Relaxed structures: MoRe on amorphous Al2O3

The learned potential PET-MAD made the oxide and the electrode by melting and quenching. DFT then relaxed the atoms toward forces of 0.1 eV/Å.

A periodic stack of oxide and electrode (Al58Mo40O87Re40), relaxed in r2SCAN:
225
Lattice="10.5 0 0 0 10.5 0 0 0 27.0372" pbc="T T T"
O 9.753 9.55 0.084
O 7.256 7.956 0.276
Al 9.698 2.808 0.485
O 6.694 5.434 0.797
Al 10.234 5.841 0.936
O 8.798 1.353 1.089
O 1.448 5.894 1.073
O 0.988 2.697 1.175
O 6.215 2.885 1.292
O 3.66 3.99 1.34
O 4.16 1.118 1.37
Al 6.994 1.255 1.376
O 2.043 8.909 1.457
O 9.568 4.327 1.571
O 6.35 10.122 1.641
Al 4.608 9.789 1.702
Al 9.576 10.345 1.68
Al 6.928 8.467 1.982
Al 4.618 2.659 2.058
O 10.117 7.231 2.084
O 5.166 8.011 2.122
Al 2.487 5.019 2.169
O 0.531 0.479 2.335
Al 1.401 7.538 2.348
Al 6.66 5.425 2.59
O 8.498 9.334 2.772
Al 1.01 2.253 2.934
O 7.453 6.986 2.937
O 2.762 6.597 2.99
Al 2 10.136 2.975
O 7.315 1.426 3.203
Al 9.266 4.12 3.335
O 3.765 9.838 3.281
O 7.53 4.106 3.379
Al 4.384 7.093 3.429
O 1.778 4.046 3.473
O 5.135 5.475 3.474
Al 9.077 7.252 3.531
O 5.015 2.817 3.736
O 2.19 1.281 3.82
O 1.145 8.754 3.765
O 10.056 2.667 3.928
O 9.577 5.612 4.144
Al 7.821 0.031 4.167
Al 6.795 2.751 4.345
Al 4.66 9.715 4.847
O 6.354 9.973 4.84
O 9.506 0.034 4.894
Al 4.581 4.209 4.863
O 4.506 7.942 4.965
Al 0.117 9.158 5.14
Al 2.037 4.522 5.233
O 9.538 7.772 5.189
Al 2.574 1.587 5.504
Al 9.751 1.699 5.522
O 3.446 5.594 5.458
O 7.979 2.021 5.578
O 3.189 3.209 5.614
O 6.095 3.869 5.672
Al 9.687 6.083 5.922
O 3.569 0.161 5.956
O 0.685 5.103 6.149
O 0.924 1.867 6.182
Al 4.167 6.948 6.407
O 1.18 9.422 6.464
O 8.251 5.533 6.734
Al 6.67 4.77 7.079
O 5.543 6.174 7.122
Al 2.73 9.769 7.351
O 3.55 8.204 7.452
Mo 7.311 1.64 7.597
Mo 0.716 4.958 8.238
Mo 0.079 9.333 8.239
Mo 0.852 1.883 8.311
Mo 8.51 5.845 8.868
Mo 9.226 0.806 9.026
Mo 5.563 6.316 9.237
Mo 4.153 1.725 9.27
Re 0.143 7.087 9.345
Mo 8.178 8.509 9.253
Mo 6.97 3.243 9.402
Re 6.517 0.235 9.521
Re 9.508 3.346 9.552
Mo 3.442 8.098 9.631
Re 2.153 0.257 9.73
Mo 2.617 5.686 9.737
Re 1.602 3.385 10.309
Mo 4.512 3.983 10.538
Re 0.059 9.433 10.735
Re 6.132 8.231 10.851
Re 7.098 5.355 10.984
Re 10.332 5.225 11.115
Re 4.484 10.167 11.138
Re 8.254 0.083 11.433
Re 0.222 1.385 11.523
Re 5.797 1.794 11.503
Re 1.721 7.442 11.494
Mo 8.848 7.519 11.6
Re 4.377 6.479 11.823
Mo 8.426 2.847 11.903
Mo 3.034 2.221 11.986
Re 2.254 9.916 12.37
Re 2.539 4.91 12.529
Mo 5.571 4.043 13.146
Mo 0.368 3.524 13.23
Re 8.473 5.12 13.212
Re 6.486 6.736 13.206
Mo 7.219 9.351 13.315
Re 0.315 6.388 13.455
Mo 4.703 8.735 13.479
Mo 10.491 9.176 13.496
Re 6.887 1.406 13.739
Re 4.305 0.992 13.775
Re 9.437 1.099 14.013
Re 1.556 1.167 14.047
Re 2.542 7.559 13.965
Re 8.633 7.377 14.529
Re 3.149 3.264 14.625
Mo 4.418 5.955 14.789
Re 8.255 3.228 14.866
Re 1.851 5.351 15.311
Mo 2.758 9.645 15.363
Re 9.74 5.231 15.566
Re 8.448 9.605 15.622
Re 5.591 2.826 15.713
Mo 6.825 5.257 15.697
Re 6.336 7.913 15.697
Mo 5.635 10.467 15.669
Mo 0.567 2.949 15.945
Mo 0.385 7.81 15.999
Re 0.275 0.173 16.134
Mo 2.9 1.438 16.66
Mo 8.089 1.375 16.708
Re 3.739 4.346 17.081
Re 2.757 7.096 17.1
Mo 8.75 6.996 17.328
Re 4.325 9.374 17.55
Re 8.704 3.99 17.567
Re 5.16 6.741 17.557
Mo 0.85 5.08 17.766
Mo 5.23 1.627 17.904
Mo 6.924 9.437 17.878
Re 1.67 9.507 17.999
Mo 0.093 1.869 18.068
Mo 9.47 9.592 18.137
Mo 6.074 4.42 18.272
Mo 2.421 2.928 18.648
Mo 7.501 2.239 18.912
Mo 0.386 7.592 18.97
Mo 3.302 10.481 19.501
Al 2.663 5.971 19.611
Al 10.049 4.226 19.848
Al 5.3 8.299 19.867
O 6.085 4.161 20.195
O 2.807 1.985 20.378
O 6.805 9.351 20.422
O 6.338 6.947 20.647
O 3.815 8.844 20.711
O 7.953 1.585 20.773
O 9.497 7.798 20.788
O 10.46 2.779 20.923
O 1.582 6.953 20.902
O 3.874 6.024 20.989
Al 7.76 7.916 21.014
Al 5.54 5.464 21.145
Al 6.885 0.334 21.42
O 9.836 5.135 21.462
O 0.51 0.512 21.633
Al 1.557 2.126 21.604
Al 0.035 6.725 21.723
Al 9.416 1.289 21.751
Al 3.313 7.554 22
O 5.445 0.79 22.232
O 8.385 10.352 22.413
O 1.548 3.718 22.72
Al 10.243 3.917 22.687
O 7.623 7.711 22.812
O 2.498 1.176 22.91
O 5.921 5.273 22.939
O 4.944 8.106 22.859
O 2.157 8.691 22.917
Al 1.444 10.291 22.882
Al 4.189 1.439 23.205
O 9.627 2.324 23.19
O 4.245 3.24 23.459
O 3.115 6.282 23.506
O 0.044 6.861 23.525
Al 2.852 4.481 23.615
Al 6.189 6.922 23.65
Al 8.187 9.175 23.684
Al 5.857 3.812 24.008
O 7.068 2.531 24.171
O 9.398 4.547 24.201
Al 1.073 8.12 24.215
Al 5.053 9.238 24.237
O 0.445 9.834 24.303
O 6.712 9.787 24.438
O 4.37 0.361 24.676
Al 9.065 6.251 24.708
Al 8.914 2.778 24.76
O 8.987 8.228 24.91
Al 7.001 0.931 25.036
O 7.206 6.234 25.072
O 8.729 0.826 25.17
O 5.12 7.654 25.176
Al 3.414 6.593 25.316
O 2.711 4.799 25.367
O 2.139 7.906 25.646
Al 10.307 0.257 25.739
O 5.534 3.974 25.769
O 0.087 2.217 25.95
O 3.343 2.388 26.284
O 8.369 3.38 26.428
O 1.545 0.246 26.466
Al 4.428 0.908 26.514
O 9.601 6.469 26.486
O 6.209 1.137 26.563
Al 3.893 4.218 26.555
Al 6.092 6.698 26.554
Al 8.851 8.117 26.625
Al 1.7 1.994 26.739
O 4.36 6.035 26.744
Al 2.39 9.237 26.832
Al 6.801 3.88 27.003
O 4.079 9.658 26.975

A periodic stack of oxide and electrode (Al58Mo40O87Re40), relaxed in r2SCAN:
225
Lattice="10.5 0 0 0 10.5 0 0 0 27.6593" pbc="T T T"
O 6.585 4.01 0.322
O 9.436 4.992 0.343
Al 3.247 6.341 0.297
Al 0.659 0.924 0.52
Al 6.139 2.298 0.502
O 6.836 6.508 0.496
O 3.19 4.62 0.592
O 4.367 1.873 0.694
Al 3.908 0.119 0.838
O 2.078 10.292 0.908
Al 3.064 3.03 1.067
O 1.438 6.592 1.139
Al 7.859 5.248 1.248
Al 6.045 8.042 1.21
Al 1.523 8.413 1.165
O 10.132 8.694 1.353
Al 0.034 5.706 1.545
O 4.444 7.114 1.585
O 5.292 9.846 1.657
O 0.01 1.596 2.011
O 6.604 1.811 2.139
O 9.066 6.504 2.275
Al 6.664 0.051 2.693
O 0.621 4.543 2.716
O 6.999 8.164 2.695
O 8.455 10.242 2.692
O 2.683 2.763 2.786
O 2.328 8.358 2.821
Al 8.877 8.445 2.758
Al 0.892 2.825 2.946
O 7.646 4.561 2.855
Al 3.642 7.081 3.205
Al 6.92 3.055 3.419
Al 9.572 0.916 3.532
O 3.076 5.473 3.715
Al 8.428 5.937 3.933
O 8.229 2.109 4.139
O 5.324 3.378 4.233
Al 3.443 3.672 4.219
Al 1.198 5.411 4.319
Al 1.476 8.84 4.284
O 0.125 9.977 4.306
O 6.248 10.131 4.321
O 0.306 2.036 4.364
O 8.909 7.788 4.412
Al 6.414 8.143 4.457
O 4.597 7.837 4.555
O 9.876 5.3 4.766
O 6.823 6.341 4.753
O 1.283 7.155 4.918
O 1.859 3.952 5.183
O 2.585 9.605 5.428
O 3.682 2.162 5.681
Al 0.89 2.646 5.901
O 7.78 4.083 5.934
Al 8.349 2.316 5.962
Al 5.281 2.902 6.026
O 8.785 0.511 6.052
Al 3.884 8.525 6.062
O 7.091 8.683 6.097
Al 10.397 10.347 6.13
Al 6.599 10.412 6.067
Al 8.705 7.997 6.189
Al 6.754 5.474 6.339
Al 3.123 0.598 6.402
O 6.581 1.733 6.417
Al 9.439 4.863 6.447
O 4.778 10.044 6.509
O 1.234 1.012 6.584
O 9.888 3.128 6.599
O 5.278 4.528 6.723
Al 1.119 7.24 6.75
O 10.363 8.618 6.697
O 8.362 6.373 6.858
O 2.872 7.404 7.005
O 0.364 5.726 7.2
Mo 4.698 0.015 8.686
Mo 1.677 0.828 8.837
Mo 5.263 5.11 8.794
Mo 7.053 1.317 8.916
Mo 7.873 6.71 8.958
Mo 3.371 7.006 8.973
Mo 0.018 5.414 9.238
Mo 3.045 4.172 9.491
Mo 5.569 8.042 9.571
Mo 0.18 8.799 9.647
Mo 7.825 9.228 9.725
Re 9.402 1.2 9.774
Mo 8.186 3.948 9.767
Re 0.586 3.111 10.13
Mo 2.906 9.228 10.1
Re 5.693 2.978 10.185
Re 3.335 1.784 10.42
Mo 1.716 6.133 10.857
Mo 9.298 6.947 11.047
Mo 6.372 6.008 11.111
Re 5.339 10.418 11.051
Re 1.069 0.605 11.278
Re 7.425 1.223 11.559
Mo 4.258 4.625 11.676
Re 9.424 9.823 11.671
Re 9.944 4.42 12.041
Mo 4.261 7.971 12.095
Re 7.453 3.82 12.186
Re 1.281 8.483 12.188
Re 7.007 8.491 12.313
Mo 2.082 2.962 12.353
Re 3.14 0.001 12.567
Re 9.771 1.962 12.723
Re 4.888 2.218 12.891
Re 2.873 6.104 13.229
Re 0.413 6.122 13.542
Mo 7.92 6.295 13.475
Re 9.63 8.236 13.76
Mo 5.473 10.221 13.79
Re 8.259 10.405 13.852
Mo 0.655 0.068 14.174
Re 7.138 2.143 14.213
Mo 6.022 4.482 14.39
Re 2.889 8.594 14.418
Re 3.584 3.928 14.474
Mo 0.902 3.072 14.65
Re 8.925 4.15 14.629
Mo 5.091 7.022 14.644
Mo 2.909 1.12 14.909
Mo 7.288 8.292 15.24
Mo 9.208 1.782 15.726
Re 1.884 5.65 15.714
Re 9.715 6.665 15.856
Re 5.081 2.051 16.04
Re 4.56 9.729 16.071
Re 7.074 0.21 16.19
Re 9.674 9.531 16.161
Re 7.349 5.846 16.272
Mo 2.67 3.33 16.743
Re 4.671 5.241 16.731
Re 1.744 9.466 16.686
Mo 7.209 3.303 16.868
Re 0.02 4.284 16.851
Re 3.296 7.373 17.02
Mo 0.681 1.341 17.148
Re 5.834 7.954 17.552
Re 3.22 0.86 17.801
Re 0.8 6.948 17.947
Mo 8.447 8.045 17.881
Mo 8.416 0.473 18.331
Re 5.781 0.553 18.378
Mo 4.727 3.174 18.418
Re 9.165 2.807 18.545
Mo 9.117 5.474 18.62
Mo 6.569 5.674 18.63
Mo 2.484 5.281 18.833
Mo 0.261 9.212 18.771
Re 3.992 9.178 18.772
Mo 1.57 2.951 18.982
Mo 6.844 2.78 19.573
Al 10.271 1.043 20.343
O 3.785 8.657 20.657
O 6.905 7.15 20.775
O 0.783 9.686 20.804
O 0.918 2.347 20.87
O 2.445 5.358 20.916
Al 6.501 5.164 21.277
Al 0.95 6.328 21.344
Al 5.286 7.787 21.255
O 6.351 3.367 21.441
Al 2.331 9.22 21.536
O 9.958 7.356 21.646
O 4.928 6.008 21.664
O 9.426 0.498 21.798
Al 8.23 7.145 21.941
Al 9.881 9.267 22.055
O 2.01 7.606 22.228
Al 3.635 4.895 22.266
Al 0.982 3.17 22.419
O 5.519 9.045 22.516
O 7.131 0.912 22.633
O 2.699 3.376 22.727
O 0.51 4.948 22.71
O 7.632 5.638 22.685
O 8.256 8.7 22.776
O 2.724 10.335 22.868
Al 6.201 2.397 22.951
Al 8.814 1.459 23.262
Al 7.035 9.821 23.353
O 0.152 1.968 23.478
O 4.993 3.876 23.472
O 4.793 1.324 23.598
O 0.262 9.532 23.566
Al 4.443 10.005 23.62
O 7.785 3.008 23.744
O 3.405 5.818 23.858
Al 2.6 7.346 23.853
Al 1.325 0.475 24.014
Al 3.672 2.6 24.008
Al 7.718 4.702 24.185
Al 0.364 5.468 24.396
O 3.572 8.613 24.594
O 8.57 0.428 24.722
O 1.044 7.079 24.691
O 6 9.788 24.805
O 2.295 1.729 24.866
Al 4.574 5 24.954
O 9.205 5.231 25.009
Al 0.224 8.659 25.099
O 6.401 5.096 25.333
O 3.704 3.569 25.589
O 0.932 4.361 25.73
O 1.448 9.883 25.653
Al 2.087 3.045 26.049
O 9.538 8.207 26.213
Al 2.986 9.177 26.159
Al 8.568 1.214 26.262
Al 9.761 4.287 26.43
O 9.193 2.74 26.491
O 4.447 6.058 26.542
Al 6.13 10.089 26.496
O 6.835 1.191 26.938
O 4.355 10.072 26.862
Al 6.016 5.434 27.032
O 9.671 0.278 27.368
O 2.63 8.003 27.38
O 7.166 9.069 27.611
Al 9.05 9.101 27.566
O 1.712 2.338 27.657

A periodic stack of oxide and electrode (Al58Mo40O87Re40), relaxed in r2SCAN:
225
Lattice="10.5 0 0 0 10.5 0 0 0 27.606" pbc="T T T"
O 10.172 7.33 0.03
O 4.606 2.349 0.055
O 6.164 10.434 0.066
O 6.891 3.937 0.153
Al 5.878 8.742 0.233
Al 5.2 4.011 0.404
O 0.465 1.685 0.614
O 7.52 8.114 0.731
Al 0.729 3.451 0.837
Al 5.817 1.286 1.032
Al 2.671 5.363 1.06
O 0.521 9.565 1.084
O 4.419 8.671 1.171
Al 7.978 3.576 1.446
O 2.315 3.669 1.717
O 9.747 3.973 1.741
O 1.379 6.436 1.667
Al 0.279 7.833 1.727
O 7.474 1.838 1.786
Al 0.903 0.571 1.957
O 4.949 3.968 2.207
O 4.843 1.31 2.547
O 9.315 7.009 2.528
Al 7.679 7.748 2.527
Al 3.539 2.724 2.649
O 3.578 6.267 2.59
O 6.073 6.915 2.56
Al 4.528 7.763 2.601
O 2.415 0.982 2.736
O 7.625 4.763 2.713
Al 8.214 0.698 2.923
O 9.996 0.669 3.011
Al 5.939 5.194 3.045
Al 9.452 5.269 3.143
O 7.617 9.523 3.052
Al 1.996 6.508 3.375
O 1.182 8.155 3.438
Al 3.845 0.183 3.507
O 0.647 5.443 3.959
O 4.335 8.965 3.971
O 3.163 3.24 4.36
O 7.657 7.446 4.542
O 8.199 1.127 4.675
Al 10.074 0.739 4.814
O 5.838 5.32 4.817
Al 7.783 9.157 4.832
O 8.846 4.886 4.9
Al 0.555 8.788 4.941
O 0.091 2.438 4.99
O 3.875 0.833 5.131
O 2.773 6.191 5.113
O 9.471 9.504 5.143
Al 1.654 3.171 5.336
O 1.222 10.408 5.255
Al 7.47 5.944 5.406
Al 1.11 5.888 5.66
Al 4.183 2.594 5.836
Al 4.38 5.781 5.843
Al 4.913 8.988 5.797
O 6.499 9.839 5.802
Al 9.61 3.656 5.917
O 0.547 7.463 6.091
Al 2.558 0.355 6.349
Al 7.352 1.232 6.256
O 5.842 2.144 6.28
O 0.744 4.363 6.376
O 5.042 7.314 6.455
O 2.459 2.211 6.575
O 4.142 4.258 6.703
O 8.49 2.689 6.813
O 3.603 9.51 6.867
O 7.752 5.962 7.125
Mo 0.341 8.041 8.037
Mo 5.524 1.728 8.327
Al 6.981 4.952 8.363
Mo 8.871 9.932 8.629
Mo 2.38 2.023 8.66
Mo 5.208 7.216 8.709
Mo 8.616 2.034 8.764
Mo 8.997 6.732 8.816
Re 3.959 10.381 8.817
Mo 4.475 4.095 8.874
Re 0.838 0.127 8.96
Re 2.479 8.243 9.309
Mo 6.652 0.496 10.227
Re 0.225 2.519 10.194
Re 6.609 3.216 10.211
Re 8.859 4.392 10.176
Mo 0.984 6.033 10.26
Re 3.704 6.175 10.313
Mo 7.781 8.531 10.408
Re 6.404 6.074 10.669
Mo 0.165 8.438 10.741
Mo 4.994 8.85 10.669
Re 4.255 1.716 10.808
Mo 2.435 3.68 10.893
Re 2.303 0.073 11.051
Mo 9.627 0.232 11.153
Re 9.022 6.498 11.586
Re 4.787 4.211 11.805
Re 2.655 7.914 11.892
Mo 8.552 2.36 12.03
Re 10.488 4.493 12.385
Re 7.079 10.167 12.629
Mo 0.874 2.048 12.745
Re 6.04 2.018 12.672
Mo 7.389 4.63 12.746
Mo 6.87 7.581 12.929
Re 4.58 6.554 13.021
Mo 9.267 8.753 13.023
Re 4.307 9.675 13.093
Re 0.725 7.008 13.171
Re 2.464 5.059 13.269
Mo 1.403 9.947 13.37
Mo 3.368 1.729 13.476
Re 9.309 0.628 13.956
Mo 4.978 3.922 14.325
Re 9.018 6.216 14.255
Mo 9.808 3.301 14.611
Re 2.642 7.846 14.764
Re 6.001 0.616 14.883
Mo 7.219 2.981 15.034
Re 5.364 8.372 15.076
Re 2.316 3.473 15.239
Mo 6.704 5.902 15.178
Re 0.996 1.109 15.437
Re 0.084 8.654 15.392
Re 7.828 8.988 15.351
Re 3.505 10.478 15.516
Mo 0.752 5.557 15.632
Mo 3.943 5.901 15.875
Mo 8.926 1.026 16.438
Mo 4.443 2.42 16.437
Re 8.683 4.498 16.712
Re 9.192 7.04 16.797
Re 0.425 3.106 17.156
Re 1.675 9.546 17.179
Re 6.104 10.119 17.221
Re 4.016 8.474 17.256
Re 6.844 2.094 17.432
Mo 1.624 6.962 17.526
Mo 6.477 7.266 17.462
Mo 2.45 1.555 17.632
Re 2.932 4.507 17.649
Mo 6.022 4.515 17.811
Re 8.508 9.343 17.948
Mo 10.459 0.606 18.319
Mo 0.238 5.145 18.64
Re 8.882 2.964 18.704
Mo 4.207 6.513 18.761
Mo 8.043 5.96 18.925
Mo 9.897 7.657 19.213
Mo 6.85 8.585 19.516
Al 7.046 3.818 20.481
O 1.161 5.002 20.631
O 3.666 7.457 20.587
O 8.591 2.905 20.711
Al 2.087 6.554 20.695
O 5.463 9.919 20.69
O 0.806 7.788 20.776
O 5.816 2.636 21.249
O 0.619 2.152 21.291
Al 4.07 9.035 21.309
O 2.551 10.11 21.329
Al 6.12 0.836 21.528
O 2.956 2.712 21.487
Al 8.54 6.605 21.539
O 10.102 10.344 21.532
Al 0.985 9.273 21.605
Al 9.419 1.694 21.742
Al 1.396 3.681 21.7
O 7.421 5.171 21.776
O 7.855 8.243 21.757
O 7.821 0.708 21.888
Al 2.046 1.223 21.874
Al 4.432 3.365 22.091
O 4.688 5.112 22.292
Al 8.604 9.691 22.322
O 2.3 6.469 22.587
O 9.634 6.419 23.015
O 4.357 8.467 22.976
O 5.345 0.632 23.095
Al 6.306 5.041 23.109
Al 4.04 6.631 23.221
O 0.895 8.739 23.284
O 9.602 2.367 23.428
Al 0.828 6.99 23.429
O 1.498 0.871 23.523
O 1.497 3.782 23.514
O 4.25 3.068 23.846
O 6.679 3.472 23.81
O 5.967 6.511 23.966
O 9.094 9.903 24.013
Al 5.634 1.933 24.352
Al 0.795 2.293 24.435
Al 4.824 9.769 24.355
Al 0.38 10.115 24.389
Al 8.27 2.948 24.454
Al 2.946 4.011 24.602
O 3.553 5.727 24.831
Al 9.307 5.965 24.753
O 6.555 9.3 24.883
O 7.341 1.529 25.093
O 0.508 6.403 25.095
O 8.92 4.373 25.17
Al 6.628 7.557 25.171
O 4.569 0.847 25.349
Al 7.959 10.398 25.325
O 3.833 8.689 25.44
O 0.033 1.142 25.547
O 8.308 7.221 25.599
O 2.342 2.734 25.685
O 0.893 9.292 25.875
Al 4 6.722 26.308
Al 3.432 1.527 26.5
Al 2.521 9.079 26.518
O 5.649 7.365 26.622
O 8.948 9.893 26.726
Al 0.917 6.423 26.816
Al 0.295 0.147 27.03
O 2.452 7.312 27.004
Al 8.774 8.173 27.1
O 2.481 0.224 27.166
O 1.251 4.79 27.367
O 4.073 5.282 27.514

A periodic stack of oxide and electrode (Al58Mo40O87Re40), relaxed in r2SCAN:
225
Lattice="10.5 0 0 0 10.5 0 0 0 28.1531" pbc="T T T"
O 8.14 9.799 0.161
O 4.822 3.005 0.279
O 5.896 7.731 0.413
Al 9.584 5.435 0.456
Al 4.038 1.5 0.645
Al 2.386 6.014 0.639
O 5.195 0.089 0.677
O 8.95 3.724 0.694
Al 10.035 9.781 0.697
Al 6.425 3.462 0.813
Al 4.425 8.827 0.814
O 7.298 1.905 0.915
O 1.401 9.762 0.902
Al 6.915 0.185 1.05
O 10.12 1.03 0.974
O 8.403 6.515 0.985
O 0.701 5.425 1.143
O 3.245 7.422 1.393
Al 1.462 1.058 1.534
Al 6.822 6.621 1.56
Al 9.031 2.222 1.698
O 5.985 4.993 1.775
O 9.807 8.826 2.148
O 3.348 1.591 2.274
O 2.85 4.954 2.273
O 0.79 2.706 2.444
Al 1.154 4.456 2.626
O 4.346 9.188 2.665
O 7.102 9.924 2.726
Al 4.499 5.02 2.873
Al 3.397 7.763 3.089
O 8.33 1.972 3.228
O 7.2 7.311 3.209
Al 8.362 8.683 3.151
O 1.188 0.305 3.272
Al 0.539 9.192 3.42
O 4.627 6.61 3.664
Al 5.559 9.886 3.709
Al 3.984 2.168 3.817
O 4.793 3.754 4.041
O 1.875 8.046 3.998
O 5.452 1.103 4.111
Al 0.943 1.886 4.083
O 0.349 4.827 4.101
Al 7.259 1.581 4.504
O 9.568 8.935 4.476
Al 6.112 7.114 4.649
O 2.476 2.605 4.719
O 5.662 8.778 5.055
O 10.208 1.653 5.178
O 7.003 3.051 5.388
O 6.179 5.712 5.713
Al 1.806 7.266 5.677
Al 5.55 4.031 5.8
Al 10.412 5.101 5.756
O 2.558 5.721 5.786
O 7.746 0.48 5.857
Al 2.546 3.958 6.032
O 0.1 6.892 6.034
O 7.823 7.654 6.08
Al 9.464 8.259 6.103
Al 9.45 0.734 6.366
O 8.766 4.943 6.441
O 4.118 3.528 6.693
O 0.865 3.888 6.73
Al 8.023 3.385 6.787
O 2.154 8.527 6.877
Al 7.448 6.165 7.005
O 10.103 9.662 6.983
Mo 6.277 9.046 7.205
O 1.205 1.172 7.451
O 9.087 2.17 7.485
O 6.505 3.785 7.616
Al 1.192 9.774 7.942
Al 0.28 2.716 8.041
Mo 3.953 8.197 7.974
Mo 6.951 0.605 8.146
Mo 4.858 2.798 8.844
Re 2.583 1.554 8.871
Mo 1.976 6.357 8.906
Mo 4.472 10.372 9.044
Mo 6.27 7.438 9.193
Re 6.71 4.916 9.275
Mo 7.918 9.477 9.818
Mo 0.422 4.957 9.996
Mo 4.489 5.725 10.178
Mo 8.368 1.671 10.411
Re 2.904 3.836 10.373
Mo 3.316 8.158 10.397
Mo 8.548 6.695 10.45
Mo 0.367 7.965 10.483
Re 2.017 10.303 10.505
Re 0.537 2.397 10.695
Re 5.965 0.793 10.834
Re 8.577 4.138 11.023
Mo 6.003 3.43 11.18
Re 5.964 8.736 11.39
Re 9.999 10.309 11.367
Re 3.572 1.76 11.514
Re 2.062 5.963 11.68
Re 6.727 6.058 12.171
Re 8.795 8.106 12.608
Mo 10.121 5.746 12.698
Re 4.176 7.032 12.692
Re 1.474 0.871 12.785
Mo 1.484 8.477 12.819
Re 3.973 9.914 12.807
Re 7.661 10.483 12.759
Re 9.639 2.59 12.899
Re 1.677 3.573 13.046
Mo 4.285 4.354 13.076
Mo 5.871 1.915 13.191
Re 7.505 3.999 13.586
Re 6.247 8.146 13.825
Re 9.949 10.261 13.954
Re 2.087 6.098 14.303
Mo 3.319 1.817 14.442
Mo 8.142 6.403 14.737
Re 5.712 0.057 14.792
Re 8.228 1.629 14.885
Re 0.021 7.704 14.887
Mo 3.66 8.319 14.863
Re 5.264 5.846 14.997
Mo 10.178 4.419 15.099
Re 0.601 2.036 15.182
Re 1.734 10.169 15.179
Re 8.003 9.071 15.437
Re 5.384 2.929 15.556
Re 2.886 4.115 15.672
Mo 7.554 4.061 16.334
Mo 3.885 0.073 16.726
Mo 5.59 8.626 16.734
Mo 9.707 10.418 16.698
Re 0.9 5.929 16.782
Re 3.437 6.676 16.947
Mo 6.828 1.003 16.972
Mo 7.25 6.586 17.148
Re 1.544 8.511 17.113
Re 9.345 2.324 17.417
Re 9.555 7.658 17.384
Re 1.486 0.832 17.634
Mo 1.198 3.416 17.585
Mo 5.235 4.886 17.552
Re 4.031 2.473 17.809
Mo 9.37 5.126 18.122
Mo 7.702 9.24 18.389
Mo 6.593 2.911 18.497
Mo 2.829 4.96 18.69
Re 3.436 9.056 18.66
Mo 5.33 7.412 18.851
Mo 0.27 9.572 19.035
Mo 5.471 0.165 19.058
Mo 8.663 0.731 19.321
Mo 3.069 0.899 19.556
Al 9.377 7.272 20.134
Al 0.512 4.297 20.169
O 9.628 5.474 20.197
O 1.898 5.423 20.489
O 0.182 8.403 20.865
O 9.459 0.53 21.263
O 0.735 3.03 21.435
O 2.425 1.01 21.47
O 3.767 3.958 21.466
O 8.454 7.802 21.706
O 6.625 5.453 21.87
Al 9.827 2.108 22.041
Al 2.645 2.675 22.125
Al 2.577 5.373 22.11
Al 1.291 8.282 22.227
Al 9.209 9.453 22.152
O 8.511 3.19 22.261
Al 5.075 4.728 22.331
Al 3.659 0.091 22.427
O 2.944 8.85 22.381
O 4.07 6.186 22.736
Al 7.275 6.91 22.66
O 1.398 6.602 22.821
Al 7.496 4.294 22.997
O 3.834 1.761 23.258
O 2.195 3.975 23.321
O 6.076 7.959 23.348
O 0.187 9.245 23.279
O 7.976 10.034 23.338
Al 4.221 7.91 23.381
O 5.901 3.619 23.504
O 9.939 1.639 23.792
O 4.642 9.84 23.764
O 7.963 5.808 23.965
Al 6.393 9.669 24.099
Al 0.902 6.008 24.385
Al 5.092 2.13 24.495
Al 8.408 0.929 24.591
O 10.256 4.696 24.583
O 6.584 1.082 24.678
Al 10.333 2.967 24.914
Al 2.656 3.812 25.004
O 10.37 7.316 25.071
O 3.541 7.937 25.072
Al 0.116 9.174 25.061
O 2.312 5.5 25.291
Al 8.984 6.176 25.408
O 1.481 2.561 25.584
O 4.284 3.432 25.578
O 9.109 10.048 25.576
Al 4.182 9.554 25.736
O 3.917 0.827 25.804
O 8.878 2.499 25.873
O 5.951 9.082 25.875
O 1.481 9.984 25.973
Al 2.264 1.105 26.334
O 5.139 6.159 26.309
Al 3.302 6.562 26.302
O 7.907 7.421 26.305
Al 6.176 7.502 26.714
O 9.268 5.174 26.863
Al 8.62 8.942 26.865
Al 4.873 4.371 27.01
Al 8.389 3.649 27.085
O 6.705 4.093 27.304
O 1.937 7.123 27.367
O 10.282 8.724 27.424
O 3.573 9.11 27.423
Al 1.708 8.865 27.529
O 3.413 5.153 27.653
O 2.402 1.446 28.078
